Relaxed surfaces of CsBa2La4Al3Ti2Ta2O22 (Cmcm)

Miller indices refer to the conventional cell with roughly a = 3.9 Å, b = 64.0 Å, c = 7.7 Å. A slab's termination, or an adsorbate's site, needn't be the most stable one. Unless it was free, the lattice is the bulk crystal's, which may come from another functional.

A (131) slab (18 Al, 12 Ba, 6 Cs, 24 La, 132 O, 12 Ta and 12 Ti atoms), relaxed in r2SCAN with the first 96 atoms held:
216
Lattice="8.6235 0 0 2.5908 32.3621 0 0 0 28.7244" pbc="T T F"
Ba 2.588 9.858 12.143
O 6.045 26.56 12.23
O 8.629 5.525 12.318
O 4.315 32.23 12.272
Ba 3.451 22.222 12.399
O 6.899 11.868 12.469
O 9.445 17.877 12.547
Al 6.039 28.401 12.526
O 10.351 28.397 12.525
La 6.036 1.707 12.57
O 4.312 7.377 12.615
Ti 8.623 7.582 12.648
O 7.763 24.566 12.778
O 6.033 30.243 12.821
O 1.724 3.545 12.868
O 8.619 9.403 12.941
Ta 9.486 19.62 12.851
O 5.181 20.089 12.93
Cs 2.588 15.488 13.055
La 3.451 26.405 13.076
Al 6.039 32.086 13.123
O 10.351 32.086 13.123
La 6.036 5.405 13.17
Cs 6.899 16.322 13.191
O 4.306 11.721 13.316
O 9.492 22.407 13.305
O 3.454 1.567 13.424
Ta 8.624 12.19 13.395
O 7.763 28.265 13.378
O 1.724 7.244 13.468
Ti 9.487 24.228 13.598
O 5.175 24.433 13.631
Al 3.448 3.409 13.72
O 7.76 3.413 13.721
O 8.665 13.933 13.699
La 3.451 30.103 13.676
Ba 6.036 9.588 13.847
O 2.588 19.942 13.777
O 9.481 26.285 13.928
O 3.442 5.25 14.016
O 7.763 31.942 13.974
Ba 6.899 21.952 14.103
O 1.724 11.569 14.168
O 5.175 28.121 14.229
Al 9.487 28.125 14.229
La 0.86 1.431 14.274
O 7.759 7.101 14.318
O 4.354 17.594 14.292
Ti 3.449 7.306 14.352
O 2.588 24.301 14.484
O 9.493 29.966 14.53
O 5.172 3.281 14.573
O 3.453 9.126 14.649
Ta 4.312 19.343 14.555
O 8.618 19.814 14.628
La 6.899 26.129 14.78
O 5.175 31.81 14.826
Al 9.487 31.81 14.826
La 0.86 5.129 14.873
O 7.765 11.444 15.025
O 4.307 22.131 15.004
O 6.891 1.292 15.122
Ta 3.448 11.914 15.098
O 2.588 27.977 15.079
O 5.172 6.957 15.169
Ti 4.311 23.952 15.301
O 8.624 24.157 15.335
O 2.585 3.137 15.424
Al 6.896 3.133 15.424
O 3.406 13.664 15.361
La 6.899 29.827 15.379
Ba 0.86 9.306 15.55
O 6.036 19.689 15.484
O 4.317 26.008 15.637
O 6.902 4.973 15.725
O 2.588 31.678 15.679
Ba 10.348 21.67 15.805
O 5.172 11.316 15.876
Al 4.312 27.849 15.933
O 8.624 27.845 15.932
La 4.309 1.155 15.977
O 2.585 6.825 16.022
O 7.718 17.325 15.954
Ti 6.896 7.03 16.055
O 6.036 24.014 16.185
O 4.306 29.691 16.228
O 8.62 2.993 16.275
O 6.892 8.851 16.348
Ta 7.759 19.068 16.257
O 3.453 19.537 16.336
Cs 9.484 14.936 16.462
La 10.348 25.853 16.483
Al 4.312 31.534 16.53
O 8.623 31.534 16.53
La 4.309 4.853 16.576
Cs 5.172 15.77 16.597
O 7.112 24.406 7.553
O 2.168 20.69 8.227
O 7.408 27.516 8.505
O 3.818 25.234 8.633
Ti 7.811 25.593 8.55
Ba 5.105 22.877 8.71
O 1.017 11.84 8.813
O 7.504 30.85 9.249
O 9.444 25.167 9.291
O 3.839 28.975 9.331
Cs 4.59 15.878 9.368
Cs 8.752 16.964 9.398
O 2.757 18.057 9.405
Al 7.868 29.025 9.359
O 6.995 20.772 9.544
Ta 2.763 19.846 9.671
La 4.971 26.956 9.722
O 5.008 1.868 9.842
O 3.395 4.04 9.931
Ti 2.65 24.862 9.948
Al 5.309 0.103 9.974
O 4.224 6.983 9.99
O 6.153 12.442 9.965
O 1.791 14.578 9.984
O 2.711 23.067 9.96
Ba 7.706 10.508 10.098
Ta 1.824 12.772 10.13
O 6.895 25.2 10.13
O 9.417 28.855 10.13
O 4.436 20.548 10.247
Ba 8.76 22.495 10.3
Al 5.057 3.568 10.398
La 5.078 30.484 10.439
O 3.503 12.092 10.637
O 2.62 26.857 10.629
O 6.287 18.203 10.699
Al 2.564 28.711 10.687
O 6.861 0.066 10.753
O 6.801 28.771 10.795
Ta 6.208 19.969 11.003
La 2.62 2.097 11.075
O 1.061 7.751 11.062
Ti 5.236 7.933 11.076
O 5.208 9.717 11.114
O 6.724 3.839 11.157
O 1.665 20.34 11.18
O 4.302 24.915 11.173
O 2.689 30.584 11.155
La 2.503 6.005 11.276
O 4.202 0.018 11.395
O 6.061 22.751 11.478
La 8.791 26.572 11.468
Al 11.091 32.34 11.544
O 8.748 1.901 11.572
O 9.46 12.034 11.591
Ta 5.251 12.524 11.556
O 6.85 7.382 11.723
Ti 6.012 24.529 11.847
O 4.305 28.565 11.813
O 5.101 14.283 11.88
O 10.303 24.741 11.955
O 4.428 3.541 12.116
Al 8.44 3.723 12.091
O 7.805 20.294 12.137
La 8.707 30.267 12.106
O 7.762 21.942 16.819
O 6.079 27.66 16.769
O 1.813 1.022 16.851
O 8.638 6.868 16.888
O 2.718 11.185 16.861
Ta 6.801 11.591 16.901
Ti 7.979 23.785 17.004
Al 1.733 2.837 17.095
O 5.959 2.964 17.082
O 3.621 23.966 17.114
Ba 4.383 8.971 17.24
O 6.815 13.334 17.245
O 6.078 31.338 17.2
O 9.539 19.302 17.347
O 1.719 4.768 17.358
La 10.282 29.466 17.353
Ba 5.468 21.396 17.483
Al 7.87 27.546 17.522
O 7.456 25.704 17.56
O 8.594 11.049 17.736
O 2.659 16.988 17.66
Ta 2.567 18.728 17.746
O 3.662 27.495 17.7
O 6.014 6.648 17.825
O 9.53 23.904 17.772
La 5.05 25.606 17.849
La 7.63 0.648 17.907
O 3.493 2.936 17.867
Ti 1.544 6.57 17.936
O 6.896 19.336 17.883
O 7.59 29.306 17.942
O 9.532 27.397 18.177
O 1.697 8.817 18.35
O 6.06 10.624 18.337
O 3.628 31.213 18.289
Al 7.704 31.187 18.326
O 4.98 0.748 18.383
La 7.73 4.194 18.351
Ta 1.672 10.72 18.384
La 5.207 29.429 18.556
O 3.351 6.459 18.805
Al 5.145 2.503 18.95
O 1.039 2.697 18.868
O 9.435 31.091 18.869
Ba 7.553 8.676 19.241
La 2.729 0.547 19.264
O 6.899 2.368 19.394
O 5.207 4.459 19.353
O 0.644 6.03 19.385
Ti 5.1 6.287 19.377
O 6.429 30.979 19.719
La 2.593 4.09 19.836
O 1.989 11.449 19.948
O 3.849 2.345 20.332
O 5.814 7.365 20.517

A (131) slab (18 Al, 12 Ba, 6 Cs, 24 La, 132 O, 12 Ta and 12 Ti atoms), relaxed in r2SCAN with the first 96 atoms held:
216
Lattice="8.6235 0 0 2.5908 32.3621 0 0 0 28.7244" pbc="T T F"
Ba 2.588 9.858 12.143
O 6.045 26.56 12.23
O 8.629 5.525 12.318
O 4.315 32.23 12.272
Ba 3.451 22.222 12.399
O 6.899 11.868 12.469
O 9.445 17.877 12.547
Al 6.039 28.401 12.526
O 10.351 28.397 12.525
La 6.036 1.707 12.57
O 4.312 7.377 12.615
Ti 8.623 7.582 12.648
O 7.763 24.566 12.778
O 6.033 30.243 12.821
O 1.724 3.545 12.868
O 8.619 9.403 12.941
Ta 9.486 19.62 12.851
O 5.181 20.089 12.93
Cs 2.588 15.488 13.055
La 3.451 26.405 13.076
Al 6.039 32.086 13.123
O 10.351 32.086 13.123
La 6.036 5.405 13.17
Cs 6.899 16.322 13.191
O 4.306 11.721 13.316
O 9.492 22.407 13.305
O 3.454 1.567 13.424
Ta 8.624 12.19 13.395
O 7.763 28.265 13.378
O 1.724 7.244 13.468
Ti 9.487 24.228 13.598
O 5.175 24.433 13.631
Al 3.448 3.409 13.72
O 7.76 3.413 13.721
O 8.665 13.933 13.699
La 3.451 30.103 13.676
Ba 6.036 9.588 13.847
O 2.588 19.942 13.777
O 9.481 26.285 13.928
O 3.442 5.25 14.016
O 7.763 31.942 13.974
Ba 6.899 21.952 14.103
O 1.724 11.569 14.168
O 5.175 28.121 14.229
Al 9.487 28.125 14.229
La 0.86 1.431 14.274
O 7.759 7.101 14.318
O 4.354 17.594 14.292
Ti 3.449 7.306 14.352
O 2.588 24.301 14.484
O 9.493 29.966 14.53
O 5.172 3.281 14.573
O 3.453 9.126 14.649
Ta 4.312 19.343 14.555
O 8.618 19.814 14.628
La 6.899 26.129 14.78
O 5.175 31.81 14.826
Al 9.487 31.81 14.826
La 0.86 5.129 14.873
O 7.765 11.444 15.025
O 4.307 22.131 15.004
O 6.891 1.292 15.122
Ta 3.448 11.914 15.098
O 2.588 27.977 15.079
O 5.172 6.957 15.169
Ti 4.311 23.952 15.301
O 8.624 24.157 15.335
O 2.585 3.137 15.424
Al 6.896 3.133 15.424
O 3.406 13.664 15.361
La 6.899 29.827 15.379
Ba 0.86 9.306 15.55
O 6.036 19.689 15.484
O 4.317 26.008 15.637
O 6.902 4.973 15.725
O 2.588 31.678 15.679
Ba 10.348 21.67 15.805
O 5.172 11.316 15.876
Al 4.312 27.849 15.933
O 8.624 27.845 15.932
La 4.309 1.155 15.977
O 2.585 6.825 16.022
O 7.718 17.325 15.954
Ti 6.896 7.03 16.055
O 6.036 24.014 16.185
O 4.306 29.691 16.228
O 8.62 2.993 16.275
O 6.892 8.851 16.348
Ta 7.759 19.068 16.257
O 3.453 19.537 16.336
Cs 9.484 14.936 16.462
La 10.348 25.853 16.483
Al 4.312 31.534 16.53
O 8.623 31.534 16.53
La 4.309 4.853 16.576
Cs 5.172 15.77 16.597
O 7.097 24.408 7.558
O 2.251 20.717 8.198
O 7.406 27.516 8.505
O 3.814 25.225 8.634
Ti 7.806 25.592 8.551
Ba 5.081 22.854 8.692
O 1.018 11.845 8.812
O 7.503 30.85 9.249
O 9.441 25.167 9.29
O 3.838 28.974 9.331
Cs 4.592 15.88 9.371
Cs 8.757 16.963 9.423
O 2.757 18.072 9.389
Al 7.866 29.025 9.358
O 6.991 20.778 9.551
Ta 2.769 19.859 9.665
La 4.968 26.952 9.722
O 5.007 1.868 9.843
O 3.394 4.039 9.931
Al 5.308 0.103 9.974
O 4.226 6.977 9.99
O 6.152 12.438 9.964
O 1.794 14.58 9.989
O 2.7 23.062 9.964
Ti 2.645 24.858 9.95
Ba 7.708 10.509 10.096
Ta 1.824 12.773 10.131
O 6.898 25.204 10.136
O 9.416 28.856 10.13
O 4.435 20.546 10.264
Ba 8.738 22.514 10.336
Al 5.057 3.568 10.398
La 5.077 30.483 10.439
O 3.502 12.089 10.638
O 2.617 26.856 10.627
O 6.289 18.201 10.701
Al 2.562 28.71 10.687
O 6.861 0.066 10.753
O 6.8 28.771 10.795
Ta 6.21 19.966 11.009
La 2.62 2.096 11.075
O 1.061 7.751 11.062
Ti 5.237 7.93 11.076
O 5.209 9.714 11.112
O 6.724 3.839 11.157
O 1.653 20.34 11.168
O 4.297 24.915 11.174
O 2.689 30.584 11.155
La 2.503 6.005 11.276
O 4.202 0.018 11.395
O 6.061 22.753 11.48
La 8.787 26.572 11.468
Al 11.091 32.34 11.544
O 8.748 1.901 11.572
O 9.46 12.034 11.591
Ta 5.251 12.522 11.554
O 6.85 7.38 11.725
Ti 6.008 24.531 11.847
O 4.305 28.564 11.813
O 5.102 14.282 11.875
O 10.3 24.741 11.953
O 4.428 3.541 12.116
Al 8.441 3.723 12.091
O 7.803 20.296 12.141
La 8.707 30.267 12.106
O 7.762 21.943 16.817
O 6.079 27.664 16.77
O 1.814 1.021 16.851
O 8.638 6.865 16.888
O 2.719 11.185 16.861
Ta 6.801 11.591 16.901
Ti 7.978 23.782 17.004
Al 1.733 2.837 17.096
O 5.959 2.963 17.082
O 3.617 23.971 17.112
Ba 4.383 8.971 17.24
O 6.815 13.334 17.245
O 6.079 31.337 17.201
O 9.535 19.307 17.345
La 10.282 29.469 17.35
O 1.719 4.767 17.357
Ba 5.467 21.382 17.492
Al 7.869 27.545 17.522
O 7.453 25.706 17.56
O 8.592 11.047 17.738
O 2.657 16.978 17.667
Ta 2.561 18.72 17.741
O 3.662 27.497 17.701
O 6.015 6.646 17.826
O 9.527 23.91 17.773
La 5.049 25.604 17.85
La 7.627 0.644 17.907
O 3.494 2.936 17.867
Ti 1.543 6.57 17.936
O 6.894 19.334 17.881
O 7.59 29.306 17.943
O 9.53 27.399 18.178
O 1.695 8.814 18.348
O 6.057 10.624 18.338
O 3.627 31.213 18.288
Al 7.703 31.185 18.329
O 4.98 0.747 18.385
La 7.73 4.194 18.351
Ta 1.671 10.716 18.384
La 5.205 29.427 18.557
O 3.353 6.458 18.802
O 1.039 2.697 18.868
O 9.434 31.088 18.871
Al 5.145 2.503 18.953
Ba 7.551 8.683 19.243
La 2.727 0.546 19.265
O 6.899 2.368 19.394
O 5.207 4.458 19.355
O 0.646 6.026 19.385
Ti 5.101 6.286 19.376
O 6.426 30.978 19.719
La 2.593 4.091 19.836
O 1.986 11.438 19.95
O 3.847 2.343 20.333
O 5.812 7.367 20.516

A (111) slab (18 Al, 12 Ba, 6 Cs, 24 La, 132 O, 12 Ta and 12 Ti atoms), relaxed in r2SCAN with the first 82 atoms held:
216
Lattice="8.6235 0 0 0.8636 31.9919 0 0 0 26.7714" pbc="T T F"
O 6.899 3.784 11.488
Ta 0.863 19.66 11.481
O 5.181 20.135 11.51
La 2.588 5.654 11.589
O 0.868 22.48 11.636
O 6.899 7.502 11.689
Ti 0.864 24.322 11.734
O 5.175 24.53 11.744
Ba 2.588 9.879 11.817
O 0.858 26.402 11.843
O 6.899 11.912 11.927
Al 0.864 28.264 11.946
O 5.175 28.26 11.946
O 0.869 30.127 12.05
Al 0 0 12.148
O 4.312 0 12.148
Cs 2.588 15.574 12.125
O 8.618 1.865 12.246
Cs 6.899 16.418 12.17
O 4.312 3.732 12.349
Al 8.624 3.728 12.349
O 2.588 20.08 12.368
O 8.629 5.59 12.452
Ba 6.899 22.113 12.478
O 4.312 7.462 12.551
Ti 8.623 7.67 12.562
O 2.588 24.489 12.606
O 8.619 9.512 12.659
La 6.899 26.338 12.706
O 4.306 11.857 12.785
Ta 8.624 12.331 12.814
O 2.588 28.208 12.807
O 8.665 14.097 12.93
La 6.899 30.079 12.908
O 2.588 31.951 13.01
La 6.036 1.82 13.11
O 4.354 17.8 13.13
O 1.724 3.679 13.21
Ta 4.312 19.567 13.205
O 8.618 20.043 13.228
La 6.036 5.561 13.312
O 1.724 7.421 13.413
O 4.307 22.387 13.355
Ba 6.036 9.792 13.541
Ti 4.311 24.229 13.456
O 8.624 24.436 13.468
O 1.724 11.796 13.649
O 4.317 26.309 13.572
Al 4.312 28.171 13.669
O 8.624 28.167 13.669
O 4.306 30.034 13.767
Al 4.312 31.899 13.871
O 8.623 31.899 13.871
O 3.454 1.771 13.974
Al 3.448 3.634 14.072
O 7.76 3.638 14.072
O 6.036 20.01 14.093
O 3.442 5.497 14.17
Ba 1.724 22.014 14.201
O 7.759 7.369 14.274
Ti 3.449 7.577 14.285
O 6.036 24.385 14.329
O 3.453 9.418 14.387
La 1.724 26.245 14.429
O 7.765 11.763 14.514
Ta 3.448 12.238 14.537
O 6.036 28.127 14.531
O 3.406 14.006 14.611
La 1.724 29.986 14.632
O 6.036 31.847 14.732
La 0.86 1.727 14.833
O 7.718 17.709 14.811
O 5.172 3.598 14.934
Ta 7.759 19.474 14.927
La 0.86 5.468 15.035
O 3.453 19.949 14.956
O 5.172 7.316 15.135
O 7.765 22.294 15.082
Ti 7.76 24.136 15.18
O 3.448 24.343 15.191
Ba 0.86 9.693 15.263
O 7.754 26.216 15.289
O 1.966 23.716 7.436
O 1.524 8.682 8.094
O 1.135 11.793 8.136
O 2.215 26.928 8.078
Ti 2.62 25.029 8.314
Ba 4.179 9.799 8.354
Cs 4.937 15.331 8.423
O 5.305 20.284 8.541
O 7.264 24.718 8.452
O 2.327 30.384 8.452
O 1.464 1.994 8.639
O 1.385 5.447 8.596
Cs 0.852 17.418 8.577
Al 2.654 28.568 8.748
Ba 8.585 22.494 8.848
O 7.228 28.458 8.754
O 6.364 0.176 8.947
Al 1.808 0.159 8.963
Ti 1.806 7.275 9.041
Al 1.803 3.731 9.115
O 6.331 3.924 9.056
O 6.228 7.859 9.14
O 4.258 24.705 9.081
O 1.99 14.49 9.24
O 5.974 11.635 9.265
La 8.428 26.575 9.366
Ta 1.81 12.692 9.523
O 4.216 28.418 9.522
Ba 7.919 9.955 9.649
O 6.204 17.706 9.626
La 8.425 30.27 9.559
O 3.368 0.134 9.73
La 7.538 1.974 9.736
O 3.439 7.576 9.774
Ti 6.079 24.469 9.788
O 3.352 3.866 9.913
La 7.504 5.628 9.869
Ta 6.087 19.503 9.935
O 1.648 20.19 9.854
O 1.7 24.734 9.918
O 3.418 11.787 9.968
O 6.133 22.674 9.961
Al 5.989 28.378 10.14
O 1.612 28.412 10.195
Al 5.134 0.093 10.344
Ba 3.546 22.054 10.253
O 6.048 26.505 10.272
O 0.752 0.106 10.397
Al 5.123 3.814 10.511
O 7.774 20.185 10.47
O 6.04 30.218 10.487
O 0.783 3.84 10.588
O 0.846 7.509 10.635
O 5.172 1.951 10.671
Ti 5.271 7.729 10.685
O 5.184 5.707 10.814
O 5.16 13.97 10.833
O 5.045 9.608 10.904
Ta 5.269 12.186 10.933
O 0.802 12.001 10.992
O 7.776 24.604 10.998
La 3.617 26.387 11.066
La 3.554 30.157 11.249
O 7.732 28.31 11.267
O 0.791 17.87 11.359
O 6.867 0.046 11.47
La 2.708 1.884 11.459
O 5.129 11.682 15.321
O 3.318 28.082 15.302
Al 7.727 28.081 15.297
O 7.81 29.954 15.507
O 3.333 31.807 15.511
Al 7.7 31.814 15.497
O 6.947 1.666 15.7
O 2.451 3.531 15.696
Al 6.858 3.541 15.718
Cs 4.998 16.077 15.769
O 0.811 19.98 15.776
O 7.01 5.349 15.89
O 2.523 7.187 16.04
Cs 0.701 15.179 16.008
Ba 5.108 22.024 15.955
Ti 6.871 7.548 16.053
O 6.862 9.313 16.125
O 0.88 24.346 16.161
La 5.227 26.164 16.257
O 0.893 28.06 16.294
O 2.66 11.653 16.36
Ta 6.747 12.137 16.38
O 6.761 13.912 16.442
La 5.142 29.881 16.517
O 2.387 17.546 16.604
O 0.926 31.757 16.557
La 4.272 1.65 16.746
O 8.67 3.427 16.73
Ta 2.45 19.306 16.693
La 4.305 5.405 16.876
O 6.976 19.896 16.854
Ti 2.799 24.187 16.903
O 8.609 7.229 16.986
O 2.586 22.383 16.993
O 7.066 24.391 16.997
Al 2.706 27.993 16.998
O 8.571 11.69 17.201
O 7.123 28.021 17.176
Al 2.713 31.721 17.2
O 2.282 26.204 17.296
Al 1.833 3.466 17.39
O 2.354 29.833 17.423
O 7.14 31.71 17.384
La 8.543 26.051 17.533
O 1.518 1.567 17.63
O 6.258 3.386 17.582
Ba 4.704 9.503 17.63
O 4.307 19.602 17.635
O 4.384 27.971 17.596
O 6.056 6.949 17.712
Ti 1.865 7.353 17.719
Ba 8.876 21.819 17.654
O 4.361 24.449 17.665
La 8.571 29.811 17.715
O 1.426 5.256 17.803
O 4.367 31.68 17.842
La 7.718 1.574 17.929
Ta 1.61 11.256 17.887
O 5.943 11.549 17.914
O 3.504 3.448 18.006
O 1.811 9.317 17.964
La 7.682 5.369 18.135
O 6.123 17.392 18.156
Ta 5.957 19.112 18.191
O 1.644 19.835 18.259
O 3.34 7.001 18.552
O 2.108 12.107 19.329

A (130) slab (18 Al, 12 Ba, 6 Cs, 24 La, 132 O, 12 Ta and 12 Ti atoms), relaxed in r2SCAN with the first 78 atoms held:
216
Lattice="7.7117 0 0 0 32.4656 0 0 0 27.7725" pbc="T T F"
O 0.006 29.94 11.987
O 3.85 29.94 11.987
O 3.862 19.75 12.102
O 7.706 19.75 12.102
Ba 1.928 9.345 12.177
Ba 5.784 9.351 12.179
Al 0 31.777 12.32
O 1.928 31.783 12.321
Al 3.856 31.777 12.32
O 5.784 31.772 12.319
O 0.006 11.339 12.539
O 3.85 11.339 12.539
Ba 1.928 21.738 12.462
Ba 5.784 21.745 12.463
O 3.862 1.149 12.653
O 7.705 1.149 12.653
O 0.001 24.08 12.887
O 3.855 24.08 12.887
Al 0 2.985 12.986
O 1.928 2.983 12.986
Al 3.856 2.985 12.986
O 5.784 2.995 12.988
Cs 1.928 14.957 13.195
La 1.928 25.908 13.218
La 5.784 25.908 13.218
O 0.006 4.82 13.319
O 3.849 4.82 13.319
O 3.903 17.197 13.6
O 7.665 17.197 13.6
O 0 27.756 13.553
O 3.856 27.756 13.553
O 1.928 6.671 13.654
O 5.784 6.659 13.652
Ti 0 6.87 13.69
Ti 3.856 6.87 13.69
Ta -0.001 18.938 13.916
Ta 3.857 18.938 13.916
La 1.928 29.594 13.886
La 5.784 29.594 13.886
O 3.861 8.685 14.019
O 7.706 8.685 14.019
O 1.928 19.397 13.999
O 5.784 19.419 14.003
O 0 31.433 14.219
O 3.856 31.433 14.219
O 1.928 10.982 14.435
O 5.784 11.004 14.439
O 0.005 21.716 14.419
O 3.851 21.716 14.419
Ta 0.001 11.463 14.522
Ta 3.855 11.463 14.522
La 1.928 0.807 14.552
La 5.784 0.807 14.552
Ti 0 23.531 14.748
Ti 3.855 23.531 14.748
O 0.047 13.204 14.838
O 3.809 13.204 14.838
O 1.928 23.742 14.787
O 5.784 23.731 14.784
O 0 2.645 14.886
O 3.856 2.645 14.886
O 3.862 25.581 15.12
O 7.705 25.581 15.12
La 1.928 4.493 15.221
La 5.784 4.493 15.22
Cs 5.784 15.444 15.244
Al 0 27.416 15.452
O 1.928 27.406 15.451
Al 3.856 27.416 15.452
O 5.784 27.418 15.453
O -0.001 6.321 15.552
O 3.857 6.321 15.552
O 0.006 29.252 15.785
O 3.85 29.252 15.785
O 3.862 19.062 15.899
O 7.706 19.062 15.899
Ba 1.928 8.657 15.975
Ba 5.784 8.663 15.976
O 6.763 31.448 8.109
O 0.011 20.655 8.366
O 3.845 20.656 8.367
O 3.937 30.815 8.439
Ba 1.925 10.194 8.504
Ba 5.779 10.326 8.451
Ba 1.927 22.298 8.585
Ba 5.784 22.268 8.564
Al 3.592 0.043 8.721
Al 0.124 0.151 8.724
O 1.848 32.394 8.7
O 0.027 11.948 8.806
O 3.824 11.949 8.806
O 3.989 1.763 8.852
O 7.561 1.855 8.93
Cs 1.928 15.801 9.041
O 3.88 24.985 9.076
O 7.685 24.963 9.062
Al 3.858 3.555 9.343
O 1.932 3.536 9.392
Al 7.692 3.596 9.362
O 5.762 3.686 9.435
O 1.92 7.482 9.533
O 0.052 5.443 9.597
O 3.788 5.436 9.609
O 5.778 7.328 9.613
O 0.051 17.968 9.62
O 3.804 17.969 9.62
La 1.921 26.574 9.66
La 5.775 26.569 9.656
O 0.058 28.358 9.703
O 3.802 28.259 9.759
La 5.827 30.318 9.765
Ti 0.005 7.36 9.885
Ti 3.858 7.352 9.883
O 3.907 9.254 9.889
O 7.646 9.257 9.892
Ta 0.012 19.7 10.008
Ta 3.844 19.7 10.009
La 2.132 30.211 10.052
O 5.784 20.145 10.226
O 1.928 20.224 10.247
O 3.888 22.462 10.538
O 7.681 22.461 10.536
O 3.892 32.228 10.504
O 7.653 32.156 10.479
O 1.926 11.641 10.717
O 5.782 11.735 10.701
Ta 0.011 12.249 10.662
Ta 3.84 12.249 10.662
La 1.906 1.51 10.834
La 5.766 1.507 10.811
Ti 7.707 24.25 10.824
Ti 3.857 24.251 10.836
O 0.103 14.007 10.913
O 3.749 14.007 10.914
O 1.926 24.437 10.943
O 5.786 24.512 10.991
Cs 5.783 16.333 11.121
O 0.006 3.328 11.172
O 3.843 3.29 11.158
La 1.929 5.091 11.337
La 5.776 5.12 11.329
O 3.826 26.249 11.429
O 0.041 26.283 11.379
Al 0.003 28.149 11.647
O 0.025 7.111 11.694
O 3.831 7.111 11.695
O 5.786 28.028 11.658
O 1.936 28.092 11.69
Al 3.873 28.103 11.677
Al 3.865 31.05 16.124
O 1.924 31.134 16.124
Al 7.703 31.109 16.089
O 5.783 31.157 16.117
Ba 1.927 21.151 16.266
Ba 5.792 21.171 16.272
O 0.009 0.513 16.35
O 3.846 0.469 16.438
O 0.005 10.663 16.417
O 3.85 10.662 16.416
O 3.831 23.176 16.692
O 0.024 23.319 16.739
Al 0 2.315 16.753
O 1.93 2.303 16.781
Al 3.856 2.309 16.769
O 5.78 2.287 16.782
La 1.919 25.172 16.983
O 3.864 4.125 17.053
O 7.703 4.118 17.065
La 5.875 25.195 17.134
O 0.033 26.969 17.271
O 3.769 27.147 17.312
O 1.928 5.995 17.435
O 5.784 6.006 17.44
Cs 1.91 14.133 17.464
Ti 0 6.314 17.681
Ti 3.856 6.317 17.672
Ta 7.708 18.679 17.748
La 1.865 28.937 17.664
Ta 3.862 18.751 17.778
La 5.931 28.859 17.814
O 0.003 8.154 17.86
O 3.852 8.154 17.854
O 7.649 16.9 17.895
O 7.703 31.008 18.002
La 1.912 0.177 18.123
La 5.805 0.169 18.119
O 3.926 16.981 18.057
O 1.911 18.938 18.098
O 5.81 19.002 18.102
O 3.831 30.81 18.076
O 3.853 20.885 18.237
O 0.016 20.982 18.205
Ta 3.858 10.391 18.279
Ta 7.708 10.389 18.28
Ti 0.024 22.8 18.516
Ti 3.858 22.786 18.472
O 1.928 10.046 18.551
O 5.782 10.024 18.555
O 5.796 22.929 18.62
O 3.849 1.933 18.694
O 7.709 1.865 18.668
O 1.933 22.915 18.667
O 3.862 24.767 18.677
La 1.939 3.959 18.769
La 5.775 3.958 18.768
O 3.869 12.063 18.899
O 7.693 12.059 18.903
O 0.006 24.963 18.861
Al 3.813 26.486 18.984
Al 0.252 26.745 19.093
O 2.09 26.837 19.231
O 5.483 26.969 19.215
O 0.051 28.502 19.246
O 0.001 5.377 19.282
O 3.855 5.377 19.279
Cs 5.758 14.439 19.277
